Relaxed point defects in Ta3Ga2N (P4132)

Each is one defect in a periodic cell, named by the atoms that it adds and removes. Nearby atoms may have rearranged, and its site needn't be the most stable one. Unless it was free, the lattice is the bulk crystal's, which may come from another functional.

One interstitial Co atom (CoGa32N16Ta48), relaxed in r2SCAN with the lattice free:
97
Lattice="6.9867 7.0113 -6.9866 -7.0129 7.0122 -7.0119 -6.9876 7.0131 6.9876" pbc="T T T"
Ga 1.257 12.738 -11.755
Ta -1.435 13.687 -11.369
Ta -2.598 16.157 -10.185
Ga -3.987 13.556 -10.028
Ta 2.075 10.845 -9.643
Ga -2.232 11.791 -9.248
Ta 0.326 13.144 -9.053
Ta -0.298 9.642 -8.429
Ga -4.773 8.315 -8.261
Ga -4.776 15.309 -8.279
Ga 2.273 8.33 -8.237
N 0.889 11.393 -7.867
Ta -2.098 14.32 -7.902
Ga -2.999 10.049 -7.498
Ta -4.367 12.601 -7.349
Ta -0.888 11.942 -6.68
Ga -6.493 7.46 -6.541
Ga 0.496 7.531 -6.467
Ga -6.512 14.49 -6.544
Ta -5.552 10.194 -6.195
Ta 1.425 10.217 -6.098
N -2.621 13.155 -6.133
Ta -5.581 17.199 -6.134
Ga -8.26 16.244 -5.754
Ga -1.279 9.254 -5.746
Ta -3.823 7.888 -5.592
Ta 3.195 7.887 -5.554
Ta -3.817 14.9 -5.584
Ta -3.207 11.406 -4.937
Ga 1.278 5.734 -4.769
Ga 1.241 12.722 -4.771
Ga -5.732 12.772 -4.751
Ta -1.433 6.693 -4.393
N 2.646 9.609 -4.362
N -4.378 9.651 -4.395
Ga -7.505 10.863 -4.426
Ta -8.418 13.643 -4.366
Ta -1.432 13.692 -4.368
N -4.365 16.645 -4.388
Ga -0.518 10.987 -3.992
Ga -7.481 18.009 -3.999
Ta -6.134 15.479 -3.866
Ta -6.074 8.411 -3.848
Ta 0.867 8.435 -3.829
Ta -2.624 9.083 -3.202
Ta -9.601 16.113 -3.202
Ta -2.601 16.108 -3.2
Ga -3.978 6.522 -3.048
Ga -3.96 13.559 -3.017
N -7.86 7.874 -2.686
Ta 1.998 10.822 -2.672
Ta 2.089 3.831 -2.623
N -0.868 7.888 -2.636
Ta -4.91 10.816 -2.606
N -7.905 14.915 -2.641
Ga -2.224 4.789 -2.287
Co -7.547 11.394 -2.327
Ga -9.645 11.925 -2.286
Ga -2.244 11.787 -2.236
Ta 0.331 6.141 -2.097
Ta 0.3 13.135 -2.076
Ta -6.558 13.424 -1.967
Ta -0.308 2.641 -1.468
Ta -0.328 9.634 -1.437
Ga -4.699 8.245 -1.272
Ta -7.186 9.365 -1.338
N 0.884 4.408 -0.894
Ta -2.061 7.34 -0.902
N -6.143 11.394 -0.924
N 0.874 11.367 -0.885
Ta -2.056 14.337 -0.887
Ta -9.067 14.378 -0.855
Ga -3.002 3.054 -0.527
Ga -9.97 10.017 -0.513
Ga -3.001 10.041 -0.49
Ta -4.33 5.559 -0.344
Ta -11.414 12.595 -0.333
Ta -4.358 12.603 -0.315
Ta -0.904 4.953 0.229
Ta -0.854 11.944 0.321
Ta -7.825 11.972 0.309
Ga -6.468 7.446 0.505
N -9.613 13.138 0.841
N -2.594 6.167 0.877
Ta -5.534 10.186 0.862
N -2.597 13.14 0.873
Ga -1.289 2.107 1.141
Ga -8.237 9.229 1.259
Ta -3.785 7.889 1.426
Ta -3.195 4.382 2.023
Ta -10.156 11.383 2.012
Ta -3.154 11.394 2.065
N -4.346 9.649 2.622
Ga -7.455 11.001 2.975
Ta -6.106 8.451 3.163
Ga -4.078 6.658 3.929
N -7.852 7.889 4.354
